Relaxed structures: Ag2Ga2Se3Po

In Ag2Ga2Se3Po, one Se atom in 12 (site 1 of 2) was replaced by Cl or As. All runs used one cell of 32 atoms, in which the atoms and the lattice relaxed.

Ag2Ga2Se3Po (C2), relaxed in r2SCAN (our DFT code):
{"group": "C2", "cell": {"a": 12.785, "b": 6.053, "c": 6.273, "beta": 117.76}, "sites": [["Ag", "4c", 0.143, 0.0014, 0.8628], ["Ga", "4c", 0.1271, 0.4686, 0.3853], ["Po", "2a", 0, 0.7245, 0], ["Se", "2b", 0, 0.2539, 0.5], ["Se", "4c", 0.247, 0.2166, 0.286]]}

Ag2Ga2Se3Po (C2), relaxed in GAM (VASP):
{"group": "C2", "cell": {"a": 13.227, "b": 6.296, "c": 6.51, "beta": 117.77}, "sites": [["Ag", "4c", 0.1383, 0.9986, 0.8628], ["Ga", "4c", 0.1284, 0.4694, 0.3898], ["Po", "2a", 0, 0.7156, 0], ["Se", "2b", 0, 0.2597, 0.5], ["Se", "4c", 0.2474, 0.2202, 0.2909]]}

Cl substituting for Se (site 1 of 2) in Ag2Ga2Se3Po (C2), 1 in 12, relaxed in r2SCAN (our DFT code):
32
Lattice="-2.8987 6.0312 5.5579 -2.8987 -6.0312 5.5579 13.0393 0 -0.0203" pbc="T T T"
Ag 10.812 0.073 0.716
Se 2.356 1.316 1.602
Ga 7.207 -0.215 2.089
Cl 5.07 -1.319 2.769
Se -1.449 1.563 2.779
Ga 9.659 -3.197 3.381
Ga 2.933 -0.215 3.448
Ga 9.616 2.856 3.402
Se 7.785 1.316 3.936
Se 1.111 -1.74 4.026
Ag 5.967 3.051 4.715
Ag -0.671 0.073 4.822
Ag 5.915 -3.29 5.021
Po 10.134 -1.637 5.521
Po 3.733 1.356 5.514
Po 3.509 -4.675 5.582
Po -2.892 4.395 5.575
Ag 1.327 2.741 6.075
Ag 7.886 0.009 6.274
Ag 1.275 -2.98 6.38
Se 6.025 -1.678 7.123
Se 6.131 4.291 7.07
Se -0.538 1.341 7.184
Ga -2.374 -3.176 7.694
Ga 4.163 -0.179 7.678
Ga -2.417 2.834 7.715
Se 2.172 -1.441 8.327
Se -4.348 1.487 8.337
Ga 0.18 -0.179 8.975
Se -1.682 -1.678 9.53
Se 4.881 1.341 9.469
Ag -3.543 0.009 10.38

Cl substituting for Se (site 1 of 2) in Ag2Ga2Se3Po (C2), 1 in 12, relaxed in PBEsol (our DFT code):
32
Lattice="-2.8613 5.9585 5.4608 -2.8613 -5.9585 5.4608 13.0459 0 0.0712" pbc="T T T"
Ag 10.82 0.07 0.793
Se 2.385 1.301 1.558
Ga 7.208 -0.213 2.115
Se -1.431 1.512 2.73
Cl 5.092 -1.343 2.766
Ga 9.685 -3.146 3.4
Ga 2.976 -0.213 3.417
Ga 9.642 2.823 3.411
Se 1.131 -1.707 4.021
Se 7.799 1.301 3.974
Se 1.212 4.311 3.978
Ag -0.636 0.07 4.739
Ag 5.997 3.007 4.68
Ag 5.946 -3.279 5.003
Po 3.541 -4.582 5.534
Po -2.854 -1.576 5.451
Po 3.782 1.377 5.459
Po 10.178 4.383 5.542
Ag 1.377 2.68 5.989
Ag 1.327 -2.951 6.312
Ag 7.964 0.009 6.256
Se 6.111 -1.647 7.015
Se 6.192 4.252 6.972
Se -0.483 1.319 7.053
Ga -2.319 -3.135 7.582
Ga 4.222 -0.186 7.595
Ga -2.362 2.812 7.592
Se 2.231 -1.461 8.227
Se -4.292 1.452 8.191
Ga 0.241 -0.186 8.858
Se 4.945 1.319 9.401
Ag -3.502 0.009 10.197

Cl substituting for Se (site 1 of 2) in Ag2Ga2Se3Po (C2), 1 in 12, relaxed in GAM (VASP):
32
Lattice="-2.9802 6.3059 5.7746 -2.9802 -6.3059 5.7746 13.4098 0 -0.0191" pbc="T T T"
Ag 11.184 -0.001 0.767
Se 2.424 1.388 1.667
Ga 7.471 -0.14 2.175
Cl 5.215 -1.327 2.878
Se -1.49 1.647 2.887
Ga 9.896 -3.369 3.529
Ga 9.884 2.974 3.511
Ga 2.959 -0.14 3.581
Se 1.213 -1.821 4.119
Se 8.006 1.388 4.089
Ag 6.037 3.163 4.919
Ag -0.754 -0.001 4.989
Ag 5.991 -3.296 5.103
Po 3.639 -4.947 5.76
Po 10.415 -1.785 5.753
Po 3.811 1.359 5.77
Po -2.966 4.521 5.777
Ag 1.458 3.01 6.427
Ag 1.413 -3.143 6.611
Ag 8.16 -0.02 6.556
Se 6.173 -1.751 7.435
Se -0.517 1.407 7.445
Se 6.237 4.485 7.411
Ga -2.434 -3.332 8.019
Ga 4.287 -0.192 8.032
Ga -2.447 2.937 8.001
Se 2.235 -1.501 8.652
Se -4.47 1.606 8.662
Ga 0.182 -0.192 9.272
Se -1.703 -1.751 9.87
Se 4.986 1.407 9.86
Ag -3.691 -0.02 10.749

As substituting for Se (site 1 of 2) in Ag2Ga2Se3Po (C2), 1 in 12, spin-polarized, relaxed in r2SCAN (our DFT code):
32
Lattice="-2.8591 5.9779 5.5277 -2.8591 -5.9779 5.5277 12.9551 0 0.0298" pbc="T T T"
Ag 10.755 0.038 0.777
Se 8.915 -1.67 1.593
Se 2.382 1.316 1.597
Ga 6.997 -0.277 2.215
As 5.048 -1.593 2.779
Se -1.43 1.54 2.764
Ga 3.099 -0.277 3.342
Ga 9.568 -3.166 3.412
Ga 9.551 2.824 3.426
Se 1.181 -1.67 3.964
Se 7.714 1.316 3.961
Se 1.245 4.285 3.976
Ag 5.818 -2.987 4.752
Ag -0.659 0.038 4.78
Ag 5.859 2.996 4.808
Po 3.618 1.326 5.504
Po -2.831 4.35 5.53
Po 3.619 -4.652 5.581
Po 10.068 -1.627 5.556
Ag 1.378 -2.982 6.277
Ag 7.822 0.034 6.301
Ag 1.419 2.991 6.333
Se 5.992 -1.693 7.109
Se -0.485 1.303 7.12
Ga -2.314 -3.154 7.659
Ga 4.153 -0.177 7.67
Ga -2.331 2.812 7.673
Se 2.189 -1.476 8.306
Se -4.289 1.501 8.291
Ga 0.225 -0.177 8.942
Se 4.863 1.303 9.493
Ag -3.444 0.034 10.312

As substituting for Se (site 1 of 2) in Ag2Ga2Se3Po (C2), 1 in 12, spin-polarized, relaxed in PBEsol (our DFT code):
32
Lattice="-2.8233 5.9041 5.4306 -2.8233 -5.9041 5.4306 12.9735 0 0.1227" pbc="T T T"
Ag 10.775 0.031 0.866
Se 2.413 1.3 1.553
Ga 7.014 -0.279 2.24
Se -1.412 1.5 2.715
As 5.075 -1.619 2.777
Ga 3.136 -0.279 3.314
Ga 9.603 -3.121 3.43
Ga 9.585 2.794 3.449
Se 1.204 -1.648 3.962
Se 7.737 1.3 4
Se 1.259 4.238 3.972
Ag 5.873 -2.971 4.732
Ag -0.625 0.031 4.687
Ag 5.892 2.951 4.763
Po 3.66 1.35 5.446
Po -2.798 4.344 5.435
Po 3.667 -4.554 5.538
Po 10.125 -1.56 5.549
Ag 1.435 -2.954 6.221
Ag 7.892 0.026 6.288
Ag 1.454 2.933 6.252
Se 6.068 -1.666 7.012
Se -0.424 1.284 6.979
Se 6.123 4.257 7.022
Ga -2.258 -3.11 7.535
Ga 4.212 -0.17 7.59
Ga -2.276 2.783 7.554
Se -4.235 1.459 8.146
Se 2.252 -1.485 8.207
Ga 0.292 -0.17 8.825
Se 4.927 1.284 9.436
Ag -3.388 0.026 10.127

As substituting for Se (site 1 of 2) in Ag2Ga2Se3Po (C2), 1 in 12, spin-polarized, relaxed in GAM (VASP):
32
Lattice="-2.9614 6.2403 5.7401 -2.9614 -6.2403 5.7401 13.37 0 0.0057" pbc="T T T"
Ag 11.147 0.021 0.795
Se 9.183 -1.73 1.674
Se 2.445 1.396 1.666
Ga 7.236 -0.27 2.322
As 5.204 -1.611 2.873
Se -1.481 1.65 2.87
Ga 3.172 -0.27 3.423
Ga 9.859 -3.312 3.499
Ga 9.842 2.951 3.517
Se 1.225 -1.73 4.072
Se 7.963 1.396 4.08
Ag 5.941 -3.125 4.914
Ag -0.738 0.021 4.951
Ag 5.981 3.125 4.975
Po 10.391 -1.756 5.738
Po 3.733 1.328 5.706
Po -2.943 4.485 5.748
Po 3.714 -4.912 5.779
Ag 1.466 -3.115 6.511
Ag 8.131 0.004 6.527
Ag 1.506 3.116 6.572
Se 6.162 -1.751 7.398
Se -0.518 1.375 7.41
Ga -2.395 -3.29 7.969
Ga 4.285 -0.184 7.978
Ga -2.412 2.929 7.987
Se 2.243 -1.493 8.613
Se -4.442 1.604 8.61
Ga 0.2 -0.184 9.248
Se -1.677 -1.751 9.828
Se 5.004 1.375 9.816
Ag -3.645 0.004 10.699
